Relaxed structures from a DFT study of these cases:
- a 2-atom Mo cluster on hydroxylated monoclinic HfO2(-111), with 2.3 terminal OH and 2.3 bridging OH per nm²
- a single Mo adatom on hydroxylated monoclinic HfO2(-111), with 2.3 terminal OH and 2.3 bridging OH per nm²
- a 3-atom Mo cluster on hydroxylated monoclinic HfO2(-111), with 2.3 terminal OH and 2.3 bridging OH per nm²
- a 4-atom Mo cluster on hydroxylated monoclinic HfO2(-111), with 2.3 terminal OH and 2.3 bridging OH per nm²
- a 5-atom Mo cluster on hydroxylated monoclinic HfO2(-111), with 2.3 terminal OH and 2.3 bridging OH per nm²
- a 6-atom Mo cluster on hydroxylated monoclinic HfO2(-111), with 2.3 terminal OH and 2.3 bridging OH per nm²

They can include metastable forms and reference structures, such as a clean host or a free molecule. Learned potentials proposed many of the starting structures, and made any amorphous part.

A slab (H12Hf36Mo3O78), relaxed in rev-vdW-DF2 with the first 45 atoms held:
129
Lattice="11.8704 0 0 -4.9449 11.0328 0 0 0 29.8" pbc="T T F"
H 5.752 0.768 2.002
H 0.146 4.445 2.002
H 6.412 8.123 2.002
O 6.536 0.736 2.554
O 0.931 4.414 2.554
O 7.197 8.091 2.554
H 7.313 2.318 2.788
H 1.708 5.995 2.788
H -3.897 9.673 2.788
O 7.826 3.063 3.194
O 2.221 6.74 3.194
O -3.384 10.418 3.194
O 10.59 0.437 3.717
O 4.985 4.115 3.717
O -0.62 7.792 3.717
O 4.18 0.523 3.891
O -1.425 4.201 3.891
O 4.84 7.878 3.891
O 1.743 1.993 4.308
Hf 9.5 2.306 4.263
O 8.008 5.67 4.308
Hf 3.895 5.984 4.263
O 2.403 9.348 4.308
Hf -1.71 9.662 4.263
Hf 6.26 0.164 4.484
O 8.253 0.694 4.527
Hf 3.756 2.563 4.467
Hf 0.655 3.842 4.484
O 2.648 4.372 4.527
Hf -1.849 6.241 4.467
Hf 6.92 7.519 4.484
O -2.957 8.05 4.527
Hf 4.416 9.918 4.467
Hf 0.508 0.409 4.787
Hf 6.773 4.087 4.787
Hf 1.168 7.764 4.787
O 5.818 2.115 5.187
O 0.212 5.793 5.187
O 6.478 9.47 5.187
O -0.556 2.245 5.378
O 5.71 5.923 5.378
O 0.105 9.6 5.378
O 8.502 3.201 5.728
O 2.897 6.879 5.728
O -2.708 10.556 5.728
O 3.716 2.782 6.443
O -1.911 6.462 6.451
O 4.355 10.13 6.452
O 6.631 0.154 6.827
O 1.009 3.839 6.801
O 7.284 7.515 6.809
O 0.199 0.292 6.973
O 6.478 3.973 6.965
O 0.857 7.649 6.951
Hf 5.499 1.974 7.308
Hf -0.122 5.659 7.309
Hf 6.147 9.335 7.317
O 4.222 0.41 7.61
Hf -0.279 2.291 7.615
O -1.397 4.09 7.594
Hf 6.006 5.965 7.57
O 4.875 7.756 7.603
Hf 0.391 9.633 7.573
O 9.621 1.665 7.742
O 4.032 5.353 7.704
O -1.588 9.027 7.695
Hf 8.516 3.496 7.774
Hf 2.898 7.16 7.768
Hf -2.705 10.833 7.754
Hf 2.758 3.808 7.991
Hf -2.855 7.47 8.04
Hf 8.374 0.083 8.055
O 1.807 1.806 8.32
O 8.033 5.485 8.383
O 2.406 9.124 8.386
O 1.613 5.628 8.543
O 7.234 1.951 8.59
O -3.984 9.303 8.575
O 4.564 2.975 8.883
O -1.069 6.65 8.906
O 5.167 10.235 8.91
O -0.244 2.61 9.63
O 6.01 6.276 9.621
O 0.348 9.89 9.626
O 8.831 3.59 9.949
O 3.21 7.16 9.949
O -2.368 10.881 9.926
O 2.457 3.683 10.098
O -3.195 7.365 10.167
O 3.03 10.952 10.162
Hf 1.503 1.715 10.418
Hf 2.126 9.004 10.543
Hf 7.773 5.369 10.552
O 0.203 0.151 10.816
Hf 7.607 1.974 10.786
Hf 4.492 3.201 10.849
O 5.614 1.394 10.902
O -0.007 5.08 10.932
Hf 1.964 5.595 10.875
Hf -1.119 6.885 10.885
Hf -3.597 9.361 10.869
Hf 5.125 10.476 10.925
O 6.332 8.713 11.033
O 9.666 1.475 11.147
O 6.505 3.777 11.067
Hf 4.992 7.109 11.118
O 0.898 7.442 11.065
Hf -0.603 10.815 11.12
Hf -1.326 3.477 11.267
O 4.072 5.235 11.517
O -1.602 8.913 11.523
O 3.268 1.655 11.599
O 3.886 8.916 11.646
O -2.359 5.397 11.657
O 0.666 2.711 12.125
O 6.651 6.285 12.221
O 1.065 10 12.179
H 1.14 3.521 12.562
H 1.662 10.683 12.576
O 7.523 1.224 12.835
O 1.762 4.931 12.824
H 6.471 5.588 12.875
O -3.745 10.094 12.889
Mo 0.106 0.974 13.297
Mo 9.587 1.605 13.325
H 2.582 4.892 13.342
H 6.865 1.579 13.459
H -3.238 9.659 13.595
Mo 11.11 1.584 15.121

A slab (H12Hf36Mo4O78), relaxed in r2SCAN+rVV10 with the first 45 atoms held:
130
Lattice="11.8704 0 0 -4.9449 11.0328 0 0 0 29.8" pbc="T T F"
H 5.752 0.768 2.002
H 0.146 4.445 2.002
H 6.412 8.123 2.002
O 6.536 0.736 2.554
O 0.931 4.414 2.554
O 7.197 8.091 2.554
H 7.313 2.318 2.788
H 1.708 5.995 2.788
H -3.897 9.673 2.788
O 7.826 3.063 3.194
O 2.221 6.74 3.194
O -3.384 10.418 3.194
O 10.59 0.437 3.717
O 4.985 4.115 3.717
O -0.62 7.792 3.717
O 4.18 0.523 3.891
O -1.425 4.201 3.891
O 4.84 7.878 3.891
O 1.743 1.993 4.308
Hf 9.5 2.306 4.263
O 8.008 5.67 4.308
Hf 3.895 5.984 4.263
O 2.403 9.348 4.308
Hf -1.71 9.662 4.263
Hf 6.26 0.164 4.484
O 8.253 0.694 4.527
Hf 3.756 2.563 4.467
Hf 0.655 3.842 4.484
O 2.648 4.372 4.527
Hf -1.849 6.241 4.467
Hf 6.92 7.519 4.484
O -2.957 8.05 4.527
Hf 4.416 9.918 4.467
Hf 0.508 0.409 4.787
Hf 6.773 4.087 4.787
Hf 1.168 7.764 4.787
O 5.818 2.115 5.187
O 0.212 5.793 5.187
O 6.478 9.47 5.187
O -0.556 2.245 5.378
O 5.71 5.923 5.378
O 0.105 9.6 5.378
O 8.502 3.201 5.728
O 2.897 6.879 5.728
O -2.708 10.556 5.728
O 3.712 2.788 6.43
O -1.911 6.462 6.432
O 4.374 10.139 6.431
O 6.617 0.157 6.795
O 1.011 3.839 6.785
O 7.29 7.514 6.808
O 6.468 3.978 6.938
O 0.205 0.295 6.951
O 0.861 7.663 6.954
Hf 5.498 1.984 7.293
Hf -0.134 5.669 7.312
Hf 6.159 9.329 7.285
Hf -0.266 2.292 7.549
Hf 6.001 5.967 7.546
O 4.218 0.421 7.561
O -1.393 4.077 7.554
O 4.884 7.766 7.561
Hf 0.381 9.649 7.594
O 9.637 1.667 7.719
O 4.033 5.364 7.694
Hf 2.909 7.183 7.74
O -1.584 9.042 7.734
Hf -2.686 10.871 7.742
Hf 8.517 3.497 7.752
Hf 8.361 0.115 7.975
Hf 2.759 3.805 7.966
Hf -2.817 7.445 8.031
O 1.776 1.824 8.316
O 2.435 9.163 8.332
O 8.01 5.462 8.357
O 7.234 1.961 8.521
O 1.641 5.635 8.502
O -3.975 9.319 8.546
O 4.54 2.98 8.853
O -1.118 6.573 8.863
O 5.167 10.242 8.864
O -0.247 2.633 9.571
O 6.009 6.316 9.595
O 0.417 10.02 9.617
O 8.842 3.545 9.915
O 3.264 7.212 9.891
O -2.36 10.974 9.893
O 8.045 0.01 10.076
O 2.431 3.695 10.078
O -3.217 7.317 10.139
Hf 2.142 9.056 10.447
Hf 1.491 1.718 10.453
Hf 7.742 5.364 10.497
O 0.178 0.168 10.7
Hf 1.994 5.649 10.72
O 0.913 7.483 10.704
Hf -3.624 9.378 10.687
O 5.607 1.422 10.842
Hf 7.602 1.943 10.79
Hf 4.5 3.236 10.811
O 0.023 5.05 10.826
Hf 5.138 10.59 10.806
O 6.512 3.783 10.954
Hf -1.095 6.887 10.951
Hf -1.246 3.47 11.09
Hf 5.015 7.167 11.083
O 6.332 8.802 11.068
O -1.561 8.958 11.17
Hf -0.633 10.903 11.164
O 9.671 1.57 11.413
O 4.036 5.27 11.419
O 3.921 9.012 11.541
O 3.255 1.737 11.577
O 9.446 5.205 11.722
O 0.431 2.608 12.127
O 6.649 6.287 12.141
O 1.196 10.039 12.159
H 1.717 10.859 12.48
O -3.258 10.119 12.628
O 7.353 1.248 12.715
H 0.925 3.235 12.675
H 7.229 6.802 12.738
O 1.781 5.504 12.834
H 8.156 1.208 13.242
H -3.839 10.66 13.167
H 2.651 5.471 13.252
Mo -1.769 8.68 13.286
Mo -1.975 6.313 13.59
Mo 0.249 6.816 13.681
Mo 0.338 9.074 13.954

A slab (H12Hf36Mo4O78, net moment 2 μB), relaxed in r2SCAN+rVV10 with the first 45 atoms held:
130
Lattice="11.8704 0 0 -4.9449 11.0328 0 0 0 29.8" pbc="T T F"
H 5.752 0.768 2.002
H 0.146 4.445 2.002
H 6.412 8.123 2.002
O 6.536 0.736 2.554
O 0.931 4.414 2.554
O 7.197 8.091 2.554
H 7.313 2.318 2.788
H 1.708 5.995 2.788
H -3.897 9.673 2.788
O 7.826 3.063 3.194
O 2.221 6.74 3.194
O -3.384 10.418 3.194
O 10.59 0.437 3.717
O 4.985 4.115 3.717
O -0.62 7.792 3.717
O 4.18 0.523 3.891
O -1.425 4.201 3.891
O 4.84 7.878 3.891
O 1.743 1.993 4.308
Hf 9.5 2.306 4.263
O 8.008 5.67 4.308
Hf 3.895 5.984 4.263
O 2.403 9.348 4.308
Hf -1.71 9.662 4.263
Hf 6.26 0.164 4.484
O 8.253 0.694 4.527
Hf 3.756 2.563 4.467
Hf 0.655 3.842 4.484
O 2.648 4.372 4.527
Hf -1.849 6.241 4.467
Hf 6.92 7.519 4.484
O -2.957 8.05 4.527
Hf 4.416 9.918 4.467
Hf 0.508 0.409 4.787
Hf 6.773 4.087 4.787
Hf 1.168 7.764 4.787
O 5.818 2.115 5.187
O 0.212 5.793 5.187
O 6.478 9.47 5.187
O -0.556 2.245 5.378
O 5.71 5.923 5.378
O 0.105 9.6 5.378
O 8.502 3.201 5.728
O 2.897 6.879 5.728
O -2.708 10.556 5.728
O 3.715 2.783 6.431
O -1.893 6.468 6.43
O 4.355 10.143 6.432
O 6.631 0.16 6.809
O 1.013 3.836 6.795
O 7.277 7.516 6.786
O 0.863 7.656 6.938
O 0.2 0.308 6.953
O 6.471 3.972 6.952
Hf 5.502 1.972 7.286
Hf -0.107 5.663 7.293
Hf 6.129 9.348 7.316
Hf 6.001 5.969 7.548
O 4.872 7.753 7.549
Hf 0.397 9.646 7.545
O 4.223 0.41 7.558
Hf -0.278 2.293 7.591
O -1.387 4.1 7.56
O 9.627 1.687 7.741
Hf 8.525 3.515 7.742
O 4.033 5.343 7.719
O -1.572 9.042 7.698
Hf -2.696 10.859 7.74
Hf 2.914 7.174 7.751
Hf 8.398 0.087 8.036
Hf 2.757 3.791 7.973
Hf -2.847 7.484 7.966
O 1.775 1.807 8.332
O 8.044 5.502 8.316
O 2.405 9.139 8.357
O 7.237 1.964 8.548
O 1.629 5.638 8.52
O -3.965 9.313 8.505
O 4.509 2.883 8.865
O -1.065 6.659 8.853
O 5.143 10.242 8.867
O -0.243 2.665 9.614
O 6.024 6.314 9.569
O 0.404 9.995 9.593
O 8.855 3.621 9.892
O 3.24 7.219 9.909
O -2.342 10.889 9.891
O 2.442 3.688 10.073
O -3.171 7.374 10.08
O 3.046 10.998 10.145
Hf 1.485 1.702 10.447
Hf 7.762 5.397 10.454
Hf 2.143 9.043 10.495
O 0.252 0.131 10.715
Hf 7.587 2.025 10.69
O 6.446 3.846 10.697
Hf -3.613 9.329 10.726
Hf 4.48 3.236 10.805
O 0.005 5.104 10.837
Hf 1.999 5.623 10.781
Hf -1.103 6.916 10.809
O 6.292 8.727 10.834
O 0.908 7.463 10.951
Hf 5.172 10.569 10.973
O 5.675 1.45 11.082
Hf 5.023 7.144 11.089
Hf -0.588 10.844 11.081
O 9.651 1.613 11.184
Hf -1.286 3.55 11.158
O 4.067 5.247 11.416
O -1.566 8.951 11.421
O 3.264 1.658 11.54
O -2.343 5.415 11.578
O 3.837 8.861 11.719
O 0.542 2.693 12.149
O 6.7 6.283 12.127
O 1.047 9.963 12.14
H 1.066 3.52 12.469
O 7.953 2.76 12.634
O 1.741 4.913 12.706
H 7.193 6.907 12.678
H 1.63 10.488 12.724
O -3.818 9.199 12.844
H 7.368 3.293 13.177
H 2.546 4.865 13.23
Mo 9.457 1.325 13.294
H -2.946 9.164 13.257
Mo 4.302 9.965 13.555
Mo 6.516 10.502 13.706
Mo -0.307 1.736 13.944

A slab (H12Hf36Mo4O78), relaxed in r2SCAN+rVV10 with the first 45 atoms held:
130
Lattice="11.8704 0 0 -4.9449 11.0328 0 0 0 29.8" pbc="T T F"
H 5.752 0.768 2.002
H 0.146 4.445 2.002
H 6.412 8.123 2.002
O 6.536 0.736 2.554
O 0.931 4.414 2.554
O 7.197 8.091 2.554
H 7.313 2.318 2.788
H 1.708 5.995 2.788
H -3.897 9.673 2.788
O 7.826 3.063 3.194
O 2.221 6.74 3.194
O -3.384 10.418 3.194
O 10.59 0.437 3.717
O 4.985 4.115 3.717
O -0.62 7.792 3.717
O 4.18 0.523 3.891
O -1.425 4.201 3.891
O 4.84 7.878 3.891
O 1.743 1.993 4.308
Hf 9.5 2.306 4.263
O 8.008 5.67 4.308
Hf 3.895 5.984 4.263
O 2.403 9.348 4.308
Hf -1.71 9.662 4.263
Hf 6.26 0.164 4.484
O 8.253 0.694 4.527
Hf 3.756 2.563 4.467
Hf 0.655 3.842 4.484
O 2.648 4.372 4.527
Hf -1.849 6.241 4.467
Hf 6.92 7.519 4.484
O -2.957 8.05 4.527
Hf 4.416 9.918 4.467
Hf 0.508 0.409 4.787
Hf 6.773 4.087 4.787
Hf 1.168 7.764 4.787
O 5.818 2.115 5.187
O 0.212 5.793 5.187
O 6.478 9.47 5.187
O -0.556 2.245 5.378
O 5.71 5.923 5.378
O 0.105 9.6 5.378
O 8.502 3.201 5.728
O 2.897 6.879 5.728
O -2.708 10.556 5.728
O 3.709 2.784 6.434
O -1.904 6.438 6.434
O 4.356 10.131 6.436
O 6.621 0.154 6.793
O 1.006 3.831 6.802
O 7.271 7.508 6.782
O 0.202 0.304 6.942
O 6.462 3.972 6.943
O 0.87 7.654 6.942
Hf 5.494 1.978 7.297
Hf -0.116 5.653 7.301
Hf 6.149 9.338 7.289
Hf 5.993 5.959 7.537
Hf 0.395 9.636 7.543
O 4.226 0.41 7.589
Hf -0.277 2.278 7.59
O -1.381 4.088 7.63
O 4.88 7.766 7.604
O 9.614 1.68 7.684
O 4.019 5.35 7.691
O -1.575 9.037 7.684
Hf -2.698 10.851 7.739
Hf 8.509 3.494 7.753
Hf 2.908 7.167 7.752
Hf 8.357 0.124 8.005
Hf 2.749 3.789 7.991
Hf -2.849 7.48 7.976
O 1.798 1.799 8.328
O 8.018 5.481 8.335
O 2.435 9.145 8.355
O 7.225 1.955 8.537
O 1.626 5.63 8.531
O -3.979 9.32 8.491
O 5.204 10.345 8.849
O 4.523 2.95 8.867
O -1.05 6.668 8.852
O -0.27 2.461 9.614
O 5.967 6.224 9.579
O 0.407 9.955 9.572
O 8.799 3.547 9.899
O 3.22 7.195 9.924
O -2.398 10.872 9.902
O -3.18 7.375 10.04
O 2.409 3.664 10.108
O 3.079 11.023 10.108
Hf 1.477 1.653 10.462
Hf 7.695 5.351 10.47
Hf 2.158 9.05 10.492
Hf 7.623 1.991 10.842
Hf 4.47 3.204 10.821
Hf 1.983 5.621 10.811
Hf -1.088 6.958 10.813
O 6.268 8.713 10.76
Hf -3.611 9.274 10.802
Hf 5.163 10.523 10.81
O 5.641 1.418 10.919
O 6.451 3.792 10.923
O 0.001 5.104 10.899
O 0.92 7.484 10.931
Hf -0.589 10.836 11.043
O 0.262 0.063 11.055
Hf -1.339 3.478 11.141
Hf 5.003 7.129 11.062
O 9.666 1.44 11.431
O 4.026 5.237 11.447
O -1.533 8.959 11.415
O -2.41 5.523 11.525
O 3.277 1.625 11.553
O 3.928 8.995 11.585
O 0.603 2.631 12.136
O 6.705 6.366 12.128
O 1.088 10.026 12.116
H 7.213 7.161 12.472
H 1.644 10.679 12.574
O 7.996 8.61 12.719
H 0.315 1.967 12.781
O 7.516 1.472 12.923
O 1.72 5.35 12.881
H -3.086 8.544 13.266
H 6.743 1.786 13.403
Mo 9.265 2.7 13.401
H 2.513 5.306 13.421
Mo -0.183 4.402 13.476
Mo 9.117 4.894 13.551
Mo -1.269 3.972 15.286

A slab (H12Hf36Mo4O78), relaxed in r2SCAN+rVV10 with the first 45 atoms held:
130
Lattice="11.8704 0 0 -4.9449 11.0328 0 0 0 29.8" pbc="T T F"
H 5.752 0.768 2.002
H 0.146 4.445 2.002
H 6.412 8.123 2.002
O 6.536 0.736 2.554
O 0.931 4.414 2.554
O 7.197 8.091 2.554
H 7.313 2.318 2.788
H 1.708 5.995 2.788
H -3.897 9.673 2.788
O 7.826 3.063 3.194
O 2.221 6.74 3.194
O -3.384 10.418 3.194
O 10.59 0.437 3.717
O 4.985 4.115 3.717
O -0.62 7.792 3.717
O 4.18 0.523 3.891
O -1.425 4.201 3.891
O 4.84 7.878 3.891
O 1.743 1.993 4.308
Hf 9.5 2.306 4.263
O 8.008 5.67 4.308
Hf 3.895 5.984 4.263
O 2.403 9.348 4.308
Hf -1.71 9.662 4.263
Hf 6.26 0.164 4.484
O 8.253 0.694 4.527
Hf 3.756 2.563 4.467
Hf 0.655 3.842 4.484
O 2.648 4.372 4.527
Hf -1.849 6.241 4.467
Hf 6.92 7.519 4.484
O -2.957 8.05 4.527
Hf 4.416 9.918 4.467
Hf 0.508 0.409 4.787
Hf 6.773 4.087 4.787
Hf 1.168 7.764 4.787
O 5.818 2.115 5.187
O 0.212 5.793 5.187
O 6.478 9.47 5.187
O -0.556 2.245 5.378
O 5.71 5.923 5.378
O 0.105 9.6 5.378
O 8.502 3.201 5.728
O 2.897 6.879 5.728
O -2.708 10.556 5.728
O 3.707 2.777 6.428
O -1.893 6.458 6.432
O 4.355 10.143 6.432
O 6.623 0.141 6.798
O 1.013 3.84 6.794
O 7.277 7.51 6.787
O 0.203 0.306 6.948
O 6.468 3.979 6.945
O 0.867 7.653 6.939
Hf 5.503 1.971 7.288
Hf -0.107 5.658 7.296
Hf 6.132 9.347 7.305
Hf 0.396 9.637 7.546
O 4.229 0.406 7.586
Hf -0.275 2.293 7.582
O -1.387 4.098 7.576
Hf 6.001 5.965 7.552
O 4.875 7.758 7.563
O 9.639 1.684 7.735
Hf 8.515 3.499 7.747
O 4.029 5.355 7.713
O -1.578 9.036 7.683
Hf -2.694 10.857 7.734
Hf 2.915 7.177 7.751
Hf 8.378 0.105 8.032
Hf 2.76 3.796 7.972
Hf -2.845 7.474 7.966
O 1.777 1.803 8.331
O 8.042 5.488 8.33
O 2.412 9.143 8.36
O 7.243 1.954 8.49
O 1.633 5.644 8.532
O -3.962 9.31 8.499
O 4.508 2.924 8.847
O -1.055 6.665 8.858
O 5.155 10.267 8.854
O -0.227 2.672 9.605
O 6.012 6.295 9.578
O 0.387 9.913 9.603
O 8.842 3.594 9.923
O 3.235 7.244 9.932
O -2.341 10.884 9.886
O 2.438 3.679 10.075
O -3.172 7.364 10.075
O 3.056 10.986 10.149
Hf 1.486 1.697 10.444
Hf 7.752 5.383 10.467
Hf 2.136 9.046 10.497
O 0.259 0.121 10.689
O 6.439 3.841 10.719
Hf -3.606 9.317 10.708
Hf 7.563 2.026 10.782
Hf 4.476 3.224 10.797
O 0.007 5.093 10.833
Hf 2 5.617 10.793
Hf -1.102 6.912 10.815
O 6.292 8.719 10.796
O 5.608 1.412 10.891
Hf 5.183 10.545 10.906
O 0.915 7.455 11.004
Hf -1.283 3.544 11.126
Hf 5.025 7.139 11.097
Hf -0.601 10.843 11.063
O 9.709 1.578 11.196
O 4.053 5.254 11.413
O -1.581 8.934 11.428
O 3.243 1.654 11.561
O -2.342 5.407 11.577
O 3.879 8.91 11.739
O 6.698 6.294 12.12
O 1.048 10.001 12.144
O 0.479 2.65 12.176
H 1.018 3.469 12.495
O 7.707 2.322 12.69
O 1.735 4.854 12.703
H 7.187 6.859 12.731
H 1.608 10.573 12.697
O -3.841 9.24 12.827
Mo 9.264 1.213 13.247
H 2.541 4.794 13.225
H -2.978 9.211 13.258
Mo 4.201 9.969 13.631
Mo 6.437 10.467 13.64
Mo -0.457 1.696 13.916
H 8.432 0.291 14.752

A slab (H12Hf36Mo4O78, net moment 2 μB), relaxed in PBEsol with the first 45 atoms held:
130
Lattice="11.8704 0 0 -4.9449 11.0328 0 0 0 29.8" pbc="T T F"
H 5.752 0.768 2.002
H 0.146 4.445 2.002
H 6.412 8.123 2.002
O 6.536 0.736 2.554
O 0.931 4.414 2.554
O 7.197 8.091 2.554
H 7.313 2.318 2.788
H 1.708 5.995 2.788
H -3.897 9.673 2.788
O 7.826 3.063 3.194
O 2.221 6.74 3.194
O -3.384 10.418 3.194
O 10.59 0.437 3.717
O 4.985 4.115 3.717
O -0.62 7.792 3.717
O 4.18 0.523 3.891
O -1.425 4.201 3.891
O 4.84 7.878 3.891
O 1.743 1.993 4.308
Hf 9.5 2.306 4.263
O 8.008 5.67 4.308
Hf 3.895 5.984 4.263
O 2.403 9.348 4.308
Hf -1.71 9.662 4.263
Hf 6.26 0.164 4.484
O 8.253 0.694 4.527
Hf 3.756 2.563 4.467
Hf 0.655 3.842 4.484
O 2.648 4.372 4.527
Hf -1.849 6.241 4.467
Hf 6.92 7.519 4.484
O -2.957 8.05 4.527
Hf 4.416 9.918 4.467
Hf 0.508 0.409 4.787
Hf 6.773 4.087 4.787
Hf 1.168 7.764 4.787
O 5.818 2.115 5.187
O 0.212 5.793 5.187
O 6.478 9.47 5.187
O -0.556 2.245 5.378
O 5.71 5.923 5.378
O 0.105 9.6 5.378
O 8.502 3.201 5.728
O 2.897 6.879 5.728
O -2.708 10.556 5.728
O 3.71 2.774 6.43
O -1.894 6.468 6.431
O 4.348 10.136 6.426
O 6.624 0.157 6.806
O 1.01 3.846 6.797
O 7.271 7.508 6.79
O 0.198 0.303 6.948
O 6.469 3.97 6.948
O 0.862 7.647 6.937
Hf 5.499 1.961 7.278
Hf -0.121 5.656 7.285
Hf 6.126 9.339 7.305
O -1.398 4.096 7.544
O 4.865 7.744 7.545
Hf 0.391 9.643 7.545
O 4.216 0.405 7.565
Hf -0.277 2.291 7.586
Hf 5.994 5.963 7.553
O 9.625 1.685 7.743
Hf 8.515 3.508 7.747
O 4.016 5.339 7.719
Hf 2.911 7.175 7.742
O -1.576 9.036 7.703
Hf -2.709 10.86 7.751
Hf 8.392 0.087 8.032
Hf 2.752 3.771 7.975
Hf -2.853 7.481 7.972
O 1.759 1.806 8.335
O 8.03 5.497 8.323
O 2.391 9.135 8.351
O 7.227 1.959 8.542
O 1.619 5.634 8.548
O -3.969 9.301 8.497
O 5.126 10.223 8.844
O 4.51 2.887 8.854
O -1.07 6.639 8.86
O -0.25 2.698 9.595
O 5.99 6.274 9.58
O 0.386 9.975 9.595
O 8.828 3.609 9.898
O 3.234 7.22 9.897
O -2.355 10.878 9.905
O 2.436 3.681 10.071
O -3.181 7.362 10.079
O 3.03 10.986 10.133
Hf 1.433 1.706 10.495
Hf 7.751 5.382 10.458
Hf 2.13 9.042 10.49
O 0.223 0.099 10.654
Hf 7.577 2.019 10.69
Hf 1.996 5.636 10.695
Hf -3.627 9.319 10.717
Hf 4.466 3.212 10.793
O 6.429 3.838 10.754
Hf -1.12 6.904 10.815
O 6.272 8.702 10.807
O 0.023 5.112 10.908
Hf 5.151 10.541 10.941
O 5.652 1.436 11.044
O 0.907 7.449 10.961
Hf 5.013 7.134 11.106
Hf -0.602 10.832 11.081
O 9.634 1.594 11.154
Hf -1.263 3.517 11.175
O -1.582 8.934 11.436
O 3.255 1.659 11.543
O 3.995 5.244 11.453
O -2.347 5.401 11.572
O 3.819 8.846 11.73
O 0.457 2.618 12.112
O 6.691 6.286 12.129
O 1.042 9.96 12.132
H 1.236 3.89 12.617
H 7.184 6.957 12.648
O 7.923 2.676 12.662
H 1.663 10.456 12.727
O 1.742 4.785 12.752
O -3.847 9.096 12.83
Mo 9.438 1.265 13.231
H 7.356 3.232 13.218
H 2.611 4.598 13.154
H -2.95 9.079 13.218
Mo 4.307 9.921 13.529
Mo 6.515 10.45 13.602
Mo -0.317 1.7 13.829

A slab (H12Hf36Mo4O78, net moment 2 μB), relaxed in rev-vdW-DF2 with the first 45 atoms held:
130
Lattice="11.8704 0 0 -4.9449 11.0328 0 0 0 29.8" pbc="T T F"
H 5.752 0.768 2.002
H 0.146 4.445 2.002
H 6.412 8.123 2.002
O 6.536 0.736 2.554
O 0.931 4.414 2.554
O 7.197 8.091 2.554
H 7.313 2.318 2.788
H 1.708 5.995 2.788
H -3.897 9.673 2.788
O 7.826 3.063 3.194
O 2.221 6.74 3.194
O -3.384 10.418 3.194
O 10.59 0.437 3.717
O 4.985 4.115 3.717
O -0.62 7.792 3.717
O 4.18 0.523 3.891
O -1.425 4.201 3.891
O 4.84 7.878 3.891
O 1.743 1.993 4.308
Hf 9.5 2.306 4.263
O 8.008 5.67 4.308
Hf 3.895 5.984 4.263
O 2.403 9.348 4.308
Hf -1.71 9.662 4.263
Hf 6.26 0.164 4.484
O 8.253 0.694 4.527
Hf 3.756 2.563 4.467
Hf 0.655 3.842 4.484
O 2.648 4.372 4.527
Hf -1.849 6.241 4.467
Hf 6.92 7.519 4.484
O -2.957 8.05 4.527
Hf 4.416 9.918 4.467
Hf 0.508 0.409 4.787
Hf 6.773 4.087 4.787
Hf 1.168 7.764 4.787
O 5.818 2.115 5.187
O 0.212 5.793 5.187
O 6.478 9.47 5.187
O -0.556 2.245 5.378
O 5.71 5.923 5.378
O 0.105 9.6 5.378
O 8.502 3.201 5.728
O 2.897 6.879 5.728
O -2.708 10.556 5.728
O 3.71 2.783 6.446
O -1.897 6.469 6.444
O 4.35 10.143 6.447
O 6.635 0.161 6.827
O 1.017 3.835 6.812
O 7.281 7.517 6.802
O 0.201 0.305 6.969
O 6.471 3.968 6.969
O 0.863 7.653 6.955
Hf 5.5 1.971 7.303
Hf -0.107 5.662 7.308
Hf 6.129 9.347 7.331
O 4.219 0.408 7.58
Hf -0.275 2.292 7.618
O -1.391 4.098 7.582
Hf 6.002 5.969 7.574
O 4.868 7.751 7.568
Hf 0.4 9.646 7.571
O 4.032 5.338 7.739
O -1.573 9.037 7.717
O 9.626 1.682 7.758
Hf 8.518 3.507 7.761
Hf 2.908 7.167 7.77
Hf -2.703 10.853 7.761
Hf 2.756 3.785 8.009
Hf -2.849 7.478 7.998
Hf 8.397 0.079 8.069
O 8.041 5.497 8.349
O 1.772 1.802 8.369
O 2.403 9.135 8.391
O -3.971 9.307 8.546
O 7.231 1.957 8.589
O 1.625 5.632 8.559
O 4.512 2.878 8.904
O -1.062 6.651 8.889
O 5.149 10.233 8.902
O 6.011 6.304 9.611
O 0.396 9.987 9.636
O -0.247 2.664 9.654
O 8.857 3.615 9.929
O 3.243 7.214 9.949
O -2.344 10.884 9.932
O 2.437 3.679 10.123
O -3.173 7.365 10.125
O 3.047 10.987 10.196
Hf 1.478 1.693 10.5
Hf 7.759 5.391 10.499
Hf 2.142 9.033 10.544
Hf 7.589 2.018 10.743
O 0.245 0.121 10.787
O 6.444 3.838 10.756
Hf 1.999 5.617 10.841
Hf -3.613 9.321 10.784
Hf 4.475 3.221 10.858
O 0.005 5.09 10.88
Hf -1.107 6.905 10.858
O 6.287 8.716 10.89
O 0.904 7.455 11.009
Hf 5.16 10.549 11.023
O 5.673 1.44 11.136
Hf -0.59 10.832 11.145
O 9.657 1.601 11.243
Hf -1.292 3.542 11.217
Hf 5.018 7.129 11.158
O 4.062 5.233 11.486
O -1.57 8.94 11.488
O 3.255 1.646 11.612
O -2.348 5.406 11.645
O 3.825 8.845 11.806
O 0.524 2.683 12.233
O 6.705 6.268 12.195
O 1.049 9.952 12.207
H 1.057 3.524 12.555
O 7.961 2.75 12.706
H 7.208 6.904 12.743
O 1.732 4.907 12.781
H 1.647 10.466 12.805
O -3.819 9.135 12.917
Mo 9.45 1.294 13.348
H 7.382 3.305 13.251
H 2.542 4.859 13.315
H -2.935 9.099 13.331
Mo 4.291 9.937 13.639
Mo 6.521 10.465 13.747
Mo -0.319 1.704 14.034
